Relaxed structures: Cmcm CaAg(010) on R-3m Cs2O(0001)

3 cells of CaAg(010) on 4 of Cs2O(0001), with [100] along [1-210]; the film is strained by +4.4% and +2.2% in the plane and −2.8% along its normal. The learned potential PET-MAD placed the film on the substrate, for up to three pairs of terminations. DFT then relaxed up to 6 Å on each side of the interface, with the rest of the substrate held and the rest of the film rigid, and the same atoms of each slab alone.

The interface (18 Ag, 18 Ca, 24 Cs and 12 O atoms), relaxed in r2SCAN+rVV10:
72
Lattice="4.1547 0 0 0 14.3922 0 0 0 48" pbc="T T F"
Cs 0.005 0.002 7.287
Cs 2.083 3.6 7.287
Cs 0.005 7.198 7.287
Cs 2.083 10.796 7.287
O 4.153 2.414 8.838
O 2.076 6.012 8.838
O 4.153 9.61 8.838
O 2.076 13.208 8.838
Cs 2.085 1.201 10.305
Cs 0.007 4.799 10.305
Cs 2.085 8.397 10.305
Cs 0.007 11.995 10.305
Cs 0 2.399 13.619
Cs 2.077 5.997 13.619
Cs 0 9.595 13.619
Cs 2.077 13.193 13.619
O 2.077 1.199 15.136
O 0 4.797 15.136
O 2.077 8.395 15.136
O 0 11.993 15.136
Cs 0 0 16.653
Cs 2.077 3.598 16.653
Cs 0 7.196 16.653
Cs 2.077 10.794 16.653
Cs 2.076 1.19 20.025
Cs 0.004 4.823 19.957
Cs 2.075 8.421 19.966
Cs 4.147 12.022 20.03
O 2.081 3.64 21.432
O 4.151 0.028 21.535
O 4.154 7.223 21.463
O 2.07 10.776 21.473
Cs 0.004 2.477 23.012
Cs 2.077 6.042 22.989
Cs 4.151 9.573 23.018
Cs 2.071 13.184 23.076
Ca 4.152 0.982 26.838
Ca 4.151 5.777 26.84
Ca 4.151 10.59 26.842
Ag 2.074 3.382 27.491
Ag 2.074 8.182 27.486
Ag 2.074 12.981 27.494
Ag 2.074 0.988 29.054
Ag 2.074 5.783 29.052
Ag 2.074 10.58 29.055
Ca 4.151 3.384 29.817
Ca 4.151 8.183 29.815
Ca 4.152 12.981 29.818
Ca 2.074 0.986 32.184
Ca 2.074 5.784 32.184
Ca 2.074 10.581 32.184
Ag 4.151 3.385 32.946
Ag 4.151 8.183 32.946
Ag 4.151 12.98 32.946
Ag 4.152 0.986 34.511
Ag 4.152 5.784 34.511
Ag 4.152 10.581 34.511
Ca 2.075 3.385 35.273
Ca 2.075 8.182 35.273
Ca 2.075 12.98 35.273
Ca 4.147 0.986 37.644
Ca 4.147 5.783 37.644
Ca 4.147 10.581 37.644
Ag 2.075 3.387 38.388
Ag 2.075 8.185 38.388
Ag 2.075 12.982 38.388
Ag 2.072 0.989 39.938
Ag 2.072 5.786 39.938
Ag 2.072 10.583 39.938
Ca 4.153 3.387 40.667
Ca 4.153 8.184 40.667
Ca 4.153 12.982 40.667

The strained slab of Cmcm CaAg(010) alone (18 Ag and 18 Ca atoms), relaxed in r2SCAN+rVV10:
36
Lattice="4.1547 0 0 0 14.3922 0 0 0 26.88" pbc="T T F"
Ca 4.15 0.991 6.532
Ca 4.15 5.789 6.532
Ca 4.15 10.586 6.532
Ag 2.072 3.39 7.228
Ag 2.072 8.188 7.228
Ag 2.072 12.985 7.228
Ag 2.072 0.992 8.763
Ag 2.072 5.789 8.763
Ag 2.072 10.586 8.763
Ca 4.15 3.39 9.529
Ca 4.15 8.188 9.529
Ca 4.15 12.985 9.529
Ca 2.075 0.992 11.896
Ca 2.075 5.79 11.896
Ca 2.075 10.587 11.896
Ag 4.152 3.391 12.658
Ag 4.152 8.189 12.658
Ag 4.152 12.986 12.658
Ag 4.152 0.992 14.223
Ag 4.152 5.79 14.223
Ag 4.152 10.587 14.223
Ca 2.075 3.391 14.985
Ca 2.075 8.188 14.985
Ca 2.075 12.986 14.985
Ca 4.148 0.992 17.356
Ca 4.148 5.789 17.356
Ca 4.148 10.587 17.356
Ag 2.076 3.393 18.099
Ag 2.076 8.191 18.099
Ag 2.076 12.988 18.099
Ag 2.072 0.995 19.65
Ag 2.072 5.792 19.65
Ag 2.072 10.589 19.65
Ca 4.154 3.393 20.379
Ca 4.154 8.19 20.379
Ca 4.154 12.988 20.379
